Relaxed structures: Cmmm BiTi8O7(010) on P4/mmm PdHg(110)

4 cells of BiTi8O7(010) on 6 of PdHg(110), with [10-1] along [1-10]; the film is strained by +2.9% and +0.9% in the plane and −1.0% along its normal. The learned potential PET-MAD placed the film on the substrate, for up to three pairs of terminations. DFT then relaxed up to 6 Å on each side of the interface, with the rest of the substrate held and the rest of the film rigid, and the same atoms of each slab alone.

The interface (8 Bi, 36 Hg, 56 O, 36 Pd and 64 Ti atoms), relaxed in r2SCAN+rVV10:
200
Lattice="0 8.5698 0 -11.3722 -4.2849 0 0 0 40.96" pbc="T T F"
Hg -9.483 -0.002 6.516
Hg -5.692 -0.002 6.516
Hg -1.901 -0.002 6.516
Hg -9.483 4.283 6.516
Hg -5.692 4.283 6.516
Hg -1.901 4.283 6.516
Pd -7.589 -2.142 6.87
Pd -7.589 2.143 6.87
Pd -3.798 2.143 6.87
Pd -0.008 2.143 6.87
Pd -3.798 6.428 6.87
Pd -0.008 6.428 6.87
Pd -7.586 0 8.846
Pd -3.795 0 8.846
Pd -0.005 0 8.846
Pd -7.586 4.285 8.846
Pd -3.795 4.285 8.846
Pd -0.005 4.285 8.846
Hg -9.481 -2.143 8.864
Hg -5.69 -2.143 8.864
Hg -9.481 2.142 8.864
Hg -5.69 2.142 8.864
Hg -1.9 2.142 8.864
Hg -1.9 6.427 8.864
Pd -7.584 -2.144 10.983
Hg -9.479 -0.001 10.979
Hg -5.689 -0.001 10.979
Hg -1.898 -0.001 10.979
Pd -7.584 2.141 10.983
Pd -3.794 2.141 10.983
Pd -0.003 2.141 10.983
Hg -9.479 4.284 10.979
Hg -5.689 4.284 10.979
Hg -1.898 4.284 10.979
Pd -3.794 6.426 10.983
Pd -0.003 6.426 10.983
Hg -9.428 -2.193 13.075
Pd -7.541 0.012 13.062
Pd -3.831 -0.013 13.06
Hg -9.501 2.173 13.132
Hg -5.685 2.199 13.132
Hg -1.945 2.193 13.075
Pd -11.356 4.269 13.084
Pd -7.58 4.254 13.147
Pd -3.792 4.316 13.148
Pd -0.016 4.3 13.084
Hg -5.686 6.37 13.133
Hg -1.869 6.396 13.131
Pd -11.37 -2.141 15.015
Hg -9.453 -0.063 15.1
Hg -1.916 0.065 15.1
Pd -7.541 -2.199 15.192
Hg -5.681 -0.002 15.222
Pd -7.598 2.136 15.192
Pd -3.83 2.202 15.191
Pd -3.763 6.434 15.19
Pd -11.368 2.142 15.301
Hg -9.4 4.285 15.45
Hg -1.965 4.284 15.455
Hg -5.682 4.288 15.643
Pd -7.551 -0.351 17.348
Pd -3.795 0.354 17.345
Hg -9.94 -1.75 17.406
Hg -9.476 1.635 17.364
Hg -1.399 1.742 17.411
Hg -1.873 6.936 17.366
Hg -5.232 -1.969 17.525
Hg -6.11 1.971 17.522
Pd -3.643 3.289 17.785
Pd -7.693 5.278 17.785
Pd -10.729 4.125 17.879
Pd -0.607 4.442 17.872
Ti -9.44 -2.894 20.011
Ti -6.674 -1.786 19.975
Ti -3.803 -0.723 19.985
Ti -10.413 -0.393 20.036
Ti -0.914 0.393 20.039
Ti -7.523 0.722 19.985
Ti -4.652 1.783 19.971
Ti -1.886 2.896 20.012
Bi -7.09 3.77 19.965
Bi -4.233 4.8 19.966
Bi -9.936 2.7 20.117
Bi -1.387 5.87 20.115
O -8.53 -1.043 20.199
O -5.664 0 20.167
O -2.795 1.043 20.2
O -11.349 -2.142 20.254
O -9.409 -2.955 22.036
O -6.565 -1.879 22.018
O -3.724 -0.83 22.02
O -10.445 -0.245 22.049
O -7.6 0.831 22.02
O -4.758 1.879 22.016
O -1.914 2.955 22.037
O -0.878 0.246 22.051
Ti -3.724 3.445 22.839
Ti -7.598 5.125 22.838
Ti -9.405 1.305 22.88
Ti -6.557 2.374 22.857
Ti -10.436 4.053 22.868
O -5.661 4.285 22.944
Ti -0.885 4.516 22.868
Ti -4.765 6.196 22.857
Ti -1.918 7.265 22.879
O -11.348 2.143 22.968
O -8.494 3.213 22.958
O -2.829 5.356 22.958
Ti -9.923 -1.607 23.38
Ti -7.087 -0.534 23.369
Ti -4.235 0.535 23.369
Ti -1.399 1.608 23.381
Ti -11.348 2.142 24.943
Ti -8.505 3.213 24.943
Ti -5.662 4.285 24.943
Ti -2.819 5.356 24.943
O -9.925 -1.607 25.366
O -7.082 -0.536 25.366
O -4.239 0.535 25.366
O -1.396 1.607 25.366
Ti -10.823 -3.508 25.466
Ti -7.98 -2.437 25.466
Ti -5.137 -1.366 25.466
Ti -2.294 -0.295 25.466
Ti -9.025 0.294 25.468
Ti -6.182 1.366 25.468
Ti -3.339 2.437 25.468
Ti -0.496 3.508 25.468
O -10.836 0.801 26.311
O -7.993 1.872 26.311
O -5.15 2.943 26.311
O -2.307 4.014 26.311
O -9.014 4.554 26.311
O -6.171 5.625 26.311
O -3.328 6.697 26.311
O -0.485 7.768 26.311
Bi -11.342 -2.143 28.312
Bi -8.499 -1.072 28.312
Bi -5.656 0 28.312
Ti -10.883 0.85 28.314
Bi -2.813 1.071 28.312
Ti -8.04 1.921 28.314
O -9.924 2.675 28.314
Ti -5.197 2.993 28.314
O -7.081 3.746 28.314
Ti -2.354 4.064 28.314
Ti -8.963 4.499 28.315
O -4.238 4.817 28.314
Ti -6.12 5.57 28.315
O -1.395 5.889 28.314
Ti -3.277 6.641 28.315
Ti -0.434 7.713 28.315
O -10.821 0.766 30.31
O -7.978 1.838 30.31
O -5.135 2.909 30.31
O -2.292 3.98 30.31
O -9.029 4.601 30.31
O -6.186 5.672 30.31
O -3.343 6.743 30.31
O -0.5 7.814 30.31
Ti -10.831 -3.494 31.196
Ti -7.987 -2.423 31.196
Ti -5.144 -1.352 31.196
Ti -2.301 -0.281 31.196
Ti -9.017 0.293 31.195
Ti -6.174 1.365 31.195
Ti -3.331 2.436 31.195
Ti -0.488 3.507 31.195
O -9.925 -1.6 31.308
O -7.082 -0.529 31.308
O -4.239 0.542 31.308
O -1.396 1.614 31.308
Ti -11.35 2.148 31.619
Ti -8.507 3.219 31.619
Ti -5.664 4.29 31.619
Ti -2.821 5.362 31.619
Ti -9.926 -1.599 33.338
Ti -7.083 -0.528 33.338
Ti -4.24 0.543 33.338
Ti -1.397 1.615 33.338
O -11.351 2.149 33.607
O -8.508 3.22 33.607
O -5.665 4.292 33.607
O -2.822 5.363 33.607
Ti -9.383 1.261 33.693
Ti -6.54 2.332 33.693
Ti -3.697 3.403 33.693
Ti -10.468 4.11 33.696
Ti -0.854 4.475 33.693
Ti -7.625 5.181 33.696
Ti -4.782 6.252 33.696
Ti -1.938 7.323 33.696
O -9.379 -3.047 34.489
O -6.536 -1.975 34.489
O -3.693 -0.904 34.489
O -10.474 -0.156 34.486
O -0.85 0.167 34.489
O -7.631 0.915 34.486
O -4.787 1.986 34.486
O -1.944 3.058 34.486

The strained slab of Cmmm BiTi8O7(010) alone (8 Bi, 56 O and 64 Ti atoms), relaxed in r2SCAN+rVV10:
128
Lattice="0 8.5698 0 -11.3722 -4.2849 0 0 0 28" pbc="T T F"
Bi -9.919 2.68 6.617
Bi -7.075 3.751 6.617
Bi -4.232 4.822 6.617
Bi -1.389 5.894 6.617
O -11.342 -2.141 6.708
O -8.499 -1.07 6.708
O -5.656 0.001 6.708
O -2.813 1.072 6.708
Ti -9.427 -2.907 6.971
Ti -6.584 -1.836 6.971
Ti -3.741 -0.765 6.971
Ti -10.414 -0.304 6.972
Ti -0.898 0.306 6.971
Ti -7.57 0.767 6.971
Ti -4.727 1.838 6.971
Ti -1.884 2.909 6.972
O -9.422 -2.909 8.887
O -6.579 -1.838 8.887
O -3.736 -0.767 8.887
O -10.418 -0.301 8.887
O -0.893 0.305 8.887
O -7.575 0.771 8.887
O -4.732 1.842 8.887
O -1.889 2.913 8.887
Ti -9.405 1.316 9.688
Ti -6.562 2.388 9.688
Ti -3.719 3.459 9.688
Ti -10.434 4.044 9.688
Ti -0.876 4.53 9.688
Ti -7.591 5.115 9.688
Ti -4.748 6.186 9.688
Ti -1.905 7.257 9.688
O -11.341 2.144 9.785
O -8.498 3.216 9.785
O -5.655 4.287 9.785
O -2.812 5.358 9.785
Ti -9.919 -1.605 10.271
Ti -7.076 -0.533 10.271
Ti -4.233 0.538 10.271
Ti -1.39 1.609 10.271
Ti -11.342 2.144 11.808
Ti -8.499 3.215 11.808
Ti -5.656 4.287 11.808
Ti -2.813 5.358 11.808
O -9.919 -1.605 12.231
O -7.076 -0.534 12.231
O -4.233 0.537 12.231
O -1.39 1.609 12.231
Ti -10.817 -3.506 12.331
Ti -7.974 -2.435 12.331
Ti -5.131 -1.364 12.331
Ti -2.288 -0.293 12.331
Ti -9.019 0.296 12.332
Ti -6.176 1.368 12.332
Ti -3.333 2.439 12.332
Ti -0.49 3.51 12.332
O -10.83 0.803 13.175
O -7.987 1.874 13.175
O -5.144 2.945 13.175
O -2.301 4.016 13.175
O -9.008 4.556 13.175
O -6.165 5.627 13.175
O -3.322 6.699 13.175
O -0.479 7.77 13.175
Bi -11.336 -2.141 15.177
Bi -8.493 -1.07 15.177
Bi -5.65 0.001 15.177
Ti -10.877 0.852 15.179
Bi -2.807 1.073 15.177
Ti -8.034 1.923 15.179
O -9.918 2.677 15.179
Ti -5.191 2.995 15.179
O -7.075 3.748 15.179
Ti -2.348 4.066 15.179
Ti -8.957 4.501 15.18
O -4.232 4.819 15.179
Ti -6.114 5.572 15.18
O -1.389 5.891 15.179
Ti -3.271 6.643 15.18
Ti -0.428 7.715 15.18
O -10.815 0.768 17.175
O -7.972 1.84 17.175
O -5.129 2.911 17.175
O -2.286 3.982 17.175
O -9.023 4.603 17.175
O -6.18 5.674 17.175
O -3.337 6.745 17.175
O -0.494 7.816 17.175
Ti -10.825 -3.493 18.061
Ti -7.981 -2.421 18.061
Ti -5.138 -1.35 18.061
Ti -2.295 -0.279 18.061
Ti -9.011 0.295 18.06
Ti -6.168 1.367 18.06
Ti -3.325 2.438 18.06
Ti -0.482 3.509 18.06
O -9.919 -1.598 18.173
O -7.076 -0.527 18.173
O -4.233 0.544 18.173
O -1.39 1.616 18.173
Ti -11.344 2.15 18.484
Ti -8.501 3.221 18.484
Ti -5.658 4.292 18.484
Ti -2.815 5.364 18.484
Ti -9.92 -1.597 20.203
Ti -7.077 -0.526 20.203
Ti -4.234 0.545 20.203
Ti -1.391 1.617 20.203
O -11.345 2.151 20.472
O -8.502 3.222 20.472
O -5.659 4.293 20.472
O -2.816 5.365 20.472
Ti -9.377 1.263 20.558
Ti -6.534 2.334 20.558
Ti -3.691 3.405 20.558
Ti -10.462 4.112 20.561
Ti -0.848 4.477 20.558
Ti -7.619 5.183 20.561
Ti -4.776 6.254 20.561
Ti -1.932 7.325 20.561
O -9.373 -3.045 21.354
O -6.53 -1.973 21.354
O -3.687 -0.902 21.354
O -10.468 -0.154 21.351
O -0.844 0.169 21.354
O -7.625 0.917 21.351
O -4.782 1.988 21.351
O -1.938 3.06 21.351

The interface (8 Bi, 36 Hg, 56 O, 36 Pd and 64 Ti atoms), relaxed in r2SCAN+rVV10:
200
Lattice="0 8.5698 0 -11.3722 -4.2849 0 0 0 43.2" pbc="T T F"
Hg -9.483 -0.002 7.618
Hg -5.692 -0.002 7.618
Hg -1.901 -0.002 7.618
Hg -9.483 4.283 7.618
Hg -5.692 4.283 7.618
Hg -1.901 4.283 7.618
Pd -7.589 -2.142 7.972
Pd -7.589 2.143 7.972
Pd -3.798 2.143 7.972
Pd -0.008 2.143 7.972
Pd -3.798 6.428 7.972
Pd -0.008 6.428 7.972
Pd -7.586 0 9.947
Pd -3.795 0 9.947
Pd -0.005 0 9.947
Pd -7.586 4.285 9.947
Pd -3.795 4.285 9.947
Pd -0.005 4.285 9.947
Hg -9.481 -2.143 9.966
Hg -5.69 -2.143 9.966
Hg -9.481 2.142 9.966
Hg -5.69 2.142 9.966
Hg -1.9 2.142 9.966
Hg -1.9 6.427 9.966
Pd -7.584 -2.144 12.085
Hg -9.479 -0.001 12.081
Hg -5.689 -0.001 12.081
Hg -1.898 -0.001 12.081
Pd -7.584 2.141 12.085
Pd -3.794 2.141 12.085
Pd -0.003 2.141 12.085
Hg -9.479 4.284 12.081
Hg -5.689 4.284 12.081
Hg -1.898 4.284 12.081
Pd -3.794 6.426 12.085
Pd -0.003 6.426 12.085
Hg -9.486 -2.135 14.204
Pd -7.583 -0.001 14.214
Pd -3.783 0.003 14.22
Pd -0.02 0.005 14.241
Hg -9.489 2.14 14.197
Hg -5.683 2.133 14.202
Hg -1.896 2.141 14.217
Pd -7.586 4.285 14.216
Pd -3.771 4.278 14.24
Pd -0.012 4.28 14.222
Hg -5.679 6.429 14.197
Hg -1.897 6.426 14.204
Pd -7.564 -2.132 16.302
Hg -9.504 0.029 16.331
Hg -5.66 -0.026 16.333
Pd -7.604 2.135 16.3
Pd -3.78 2.132 16.332
Pd -0.014 2.151 16.334
Hg -9.474 4.287 16.308
Hg -5.694 4.28 16.299
Pd -3.772 6.414 16.324
Pd -0.018 6.438 16.329
Hg -1.926 -0.034 16.374
Hg -1.865 4.315 16.378
Pd -7.585 0.006 18.284
Pd -11.36 4.287 18.349
Pd -3.819 4.286 18.345
Hg -9.446 -2.153 18.443
Pd -11.323 0.032 18.426
Pd -3.827 -0.042 18.419
Hg -5.712 2.154 18.445
Pd -7.575 4.282 18.378
Hg -1.902 2.144 18.488
Hg -9.484 2.244 18.571
Hg -5.684 6.334 18.55
Hg -1.89 6.413 18.713
O -4.151 -0.332 20.833
O -10.905 0.221 20.833
O -9.843 -2.498 20.907
O -7.019 -1.416 20.891
O -1.297 0.722 20.874
O -8.03 1.299 20.884
O -5.206 2.385 20.909
O -2.376 3.45 20.879
Ti -10.898 -4.02 21.605
Ti -8.044 -2.947 21.602
Ti -5.21 -1.859 21.597
Ti -2.363 -0.803 21.567
Ti -9.839 1.745 21.593
Ti -7.006 2.832 21.603
Ti -4.152 3.906 21.603
Ti -1.316 4.978 21.57
O -8.954 3.684 21.672
O -6.095 4.772 21.671
O -3.285 5.832 21.664
O -0.394 6.91 21.663
Ti -10.376 -1.119 22.114
Ti -7.525 -0.056 22.119
Ti -4.674 1.006 22.115
Ti -1.838 2.085 22.116
Ti -8.944 3.69 23.672
Ti -6.105 4.766 23.672
Ti -3.253 5.841 23.664
Ti -0.424 6.901 23.664
O -10.369 -1.126 24.106
O -7.525 -0.057 24.113
O -4.68 1.013 24.107
O -1.839 2.086 24.107
Ti -11.266 -3.038 24.217
Ti -8.424 -1.967 24.22
Ti -5.58 -0.893 24.218
Ti -2.736 0.176 24.214
Ti -9.469 0.78 24.217
Ti -6.625 1.853 24.221
Ti -3.783 2.926 24.217
Ti -0.941 3.996 24.214
O -9.452 -3.549 25.07
O -6.605 -2.474 25.071
O -3.763 -1.404 25.065
O -0.919 -0.336 25.063
O -11.287 1.291 25.064
O -8.445 2.361 25.07
O -5.598 3.436 25.07
O -2.759 4.508 25.063
Bi -8.943 -0.591 27.058
Bi -6.1 0.48 27.058
Ti -11.327 1.331 27.06
Bi -3.256 1.551 27.058
Ti -8.484 2.402 27.06
Bi -0.413 2.623 27.058
O -10.367 3.156 27.059
Ti -5.641 3.473 27.06
O -7.524 4.227 27.059
Ti -2.798 4.544 27.06
Ti -9.406 4.979 27.06
O -4.681 5.298 27.059
Ti -6.564 6.051 27.06
O -1.838 6.369 27.059
Ti -3.72 7.122 27.06
Ti -0.877 8.193 27.06
O -9.461 -3.536 29.064
O -6.618 -2.465 29.064
O -3.775 -1.394 29.064
O -0.932 -0.323 29.064
O -11.279 1.282 29.063
O -8.436 2.353 29.063
O -5.593 3.424 29.063
O -2.75 4.495 29.063
Ti -11.271 -3.029 29.908
Ti -8.428 -1.957 29.908
Ti -5.585 -0.886 29.908
Ti -2.742 0.185 29.908
Ti -9.467 0.774 29.906
Ti -6.624 1.845 29.906
Ti -3.781 2.916 29.906
Ti -0.938 3.987 29.906
O -10.368 -1.128 30.007
O -7.525 -0.056 30.007
O -4.682 1.015 30.007
O -1.839 2.086 30.007
Ti -8.947 3.693 30.431
Ti -6.104 4.764 30.431
Ti -3.261 5.836 30.431
Ti -0.418 6.907 30.431
Ti -10.369 -1.128 31.975
Ti -7.526 -0.057 31.975
Ti -4.683 1.014 31.975
Ti -1.84 2.086 31.975
O -8.949 3.694 32.426
O -6.106 4.765 32.426
O -3.263 5.836 32.426
O -0.42 6.907 32.426
Ti -10.881 -4.064 32.51
Ti -8.038 -2.992 32.51
Ti -5.195 -1.921 32.51
Ti -2.352 -0.85 32.51
Ti -9.856 1.807 32.505
Ti -7.013 2.879 32.505
Ti -4.17 3.95 32.505
Ti -1.327 5.021 32.505
O -9.858 -2.472 33.337
O -7.015 -1.401 33.337
O -4.172 -0.329 33.337
O -10.88 0.216 33.332
O -1.329 0.742 33.337
O -8.037 1.287 33.332
O -5.194 2.358 33.332
O -2.351 3.43 33.332
Ti -9.894 -2.401 35.23
Ti -7.051 -1.33 35.23
Ti -4.208 -0.258 35.23
Ti -10.853 0.134 35.224
Ti -1.365 0.813 35.23
Ti -8.01 1.205 35.224
Ti -5.167 2.276 35.224
Ti -2.324 3.348 35.224
O -8.952 -0.596 35.48
O -6.109 0.475 35.48
O -3.266 1.546 35.48
O -0.423 2.618 35.48
Bi -10.365 3.155 35.591
Bi -7.522 4.226 35.591
Bi -4.679 5.297 35.591
Bi -1.836 6.368 35.591

The strained slab of Cmmm BiTi8O7(010) alone (8 Bi, 56 O and 64 Ti atoms), relaxed in r2SCAN+rVV10:
128
Lattice="0 8.5698 0 -11.3722 -4.2849 0 0 0 28" pbc="T T F"
O -9.83 -2.534 6.65
O -6.987 -1.463 6.65
O -4.144 -0.392 6.65
O -10.896 0.267 6.65
O -1.301 0.679 6.65
O -8.053 1.338 6.65
O -5.21 2.41 6.65
O -2.367 3.481 6.65
Ti -10.899 -4.003 7.408
Ti -8.056 -2.932 7.408
Ti -5.213 -1.861 7.408
Ti -2.37 -0.789 7.408
Ti -9.827 1.736 7.408
Ti -6.984 2.807 7.408
O -8.942 3.687 7.384
Ti -4.141 3.878 7.408
O -6.098 4.758 7.384
Ti -1.298 4.949 7.408
O -3.256 5.829 7.384
O -0.412 6.901 7.384
Ti -10.363 -1.134 7.842
Ti -7.52 -0.063 7.842
Ti -4.677 1.009 7.842
Ti -1.834 2.08 7.842
Ti -8.941 3.687 9.429
Ti -6.098 4.758 9.429
Ti -3.255 5.829 9.429
Ti -0.412 6.9 9.429
O -10.363 -1.134 9.846
O -7.52 -0.063 9.846
O -4.677 1.009 9.846
O -1.834 2.08 9.846
Ti -11.265 -3.039 9.981
Ti -8.422 -1.968 9.981
Ti -5.579 -0.896 9.981
Ti -2.736 0.175 9.981
Ti -9.461 0.771 9.98
Ti -6.618 1.842 9.98
Ti -3.775 2.913 9.98
Ti -0.932 3.985 9.98
O -9.446 -3.551 10.826
O -6.603 -2.48 10.826
O -3.76 -1.409 10.826
O -0.917 -0.338 10.826
O -11.28 1.283 10.826
O -8.437 2.355 10.826
O -5.594 3.426 10.826
O -2.751 4.497 10.826
Bi -8.938 -0.599 12.819
Bi -6.095 0.472 12.819
Ti -11.322 1.323 12.821
Bi -3.251 1.544 12.819
Ti -8.479 2.394 12.821
Bi -0.408 2.615 12.819
O -10.362 3.148 12.821
Ti -5.636 3.466 12.821
O -7.519 4.219 12.821
Ti -2.792 4.537 12.821
Ti -9.401 4.972 12.822
O -4.676 5.29 12.821
Ti -6.558 6.043 12.822
O -1.833 6.362 12.821
Ti -3.715 7.114 12.822
Ti -0.872 8.186 12.822
O -9.456 -3.544 14.825
O -6.613 -2.473 14.825
O -3.77 -1.401 14.825
O -0.927 -0.33 14.825
O -11.274 1.274 14.825
O -8.431 2.345 14.825
O -5.588 3.417 14.825
O -2.745 4.488 14.825
Ti -11.266 -3.036 15.669
Ti -8.423 -1.965 15.669
Ti -5.58 -0.894 15.669
Ti -2.737 0.177 15.669
Ti -9.462 0.766 15.667
Ti -6.619 1.837 15.667
Ti -3.776 2.908 15.667
Ti -0.933 3.98 15.667
O -10.363 -1.135 15.769
O -7.52 -0.064 15.769
O -4.677 1.007 15.769
O -1.834 2.078 15.769
Ti -8.942 3.686 16.193
Ti -6.099 4.757 16.193
Ti -3.256 5.828 16.193
Ti -0.413 6.899 16.193
Ti -10.364 -1.136 17.737
Ti -7.521 -0.064 17.737
Ti -4.678 1.007 17.737
Ti -1.835 2.078 17.737
O -8.944 3.686 18.188
O -6.101 4.757 18.188
O -3.258 5.828 18.188
O -0.415 6.9 18.188
Ti -10.876 -4.071 18.271
Ti -8.033 -3 18.271
Ti -5.189 -1.929 18.271
Ti -2.346 -0.857 18.271
Ti -9.851 1.8 18.267
Ti -7.008 2.871 18.267
Ti -4.165 3.942 18.267
Ti -1.322 5.014 18.267
O -9.853 -2.479 19.099
O -7.01 -1.408 19.099
O -4.167 -0.337 19.099
O -10.875 0.208 19.094
O -1.324 0.734 19.099
O -8.032 1.28 19.094
O -5.189 2.351 19.094
O -2.345 3.422 19.094
Ti -9.889 -2.408 20.992
Ti -7.046 -1.337 20.992
Ti -4.203 -0.266 20.992
Ti -10.848 0.126 20.986
Ti -1.36 0.805 20.992
Ti -8.005 1.197 20.986
Ti -5.162 2.269 20.986
Ti -2.319 3.34 20.986
O -8.947 -0.604 21.241
O -6.104 0.468 21.241
O -3.261 1.539 21.241
O -0.418 2.61 21.241
Bi -10.36 3.147 21.353
Bi -7.517 4.218 21.353
Bi -4.674 5.29 21.353
Bi -1.83 6.361 21.353
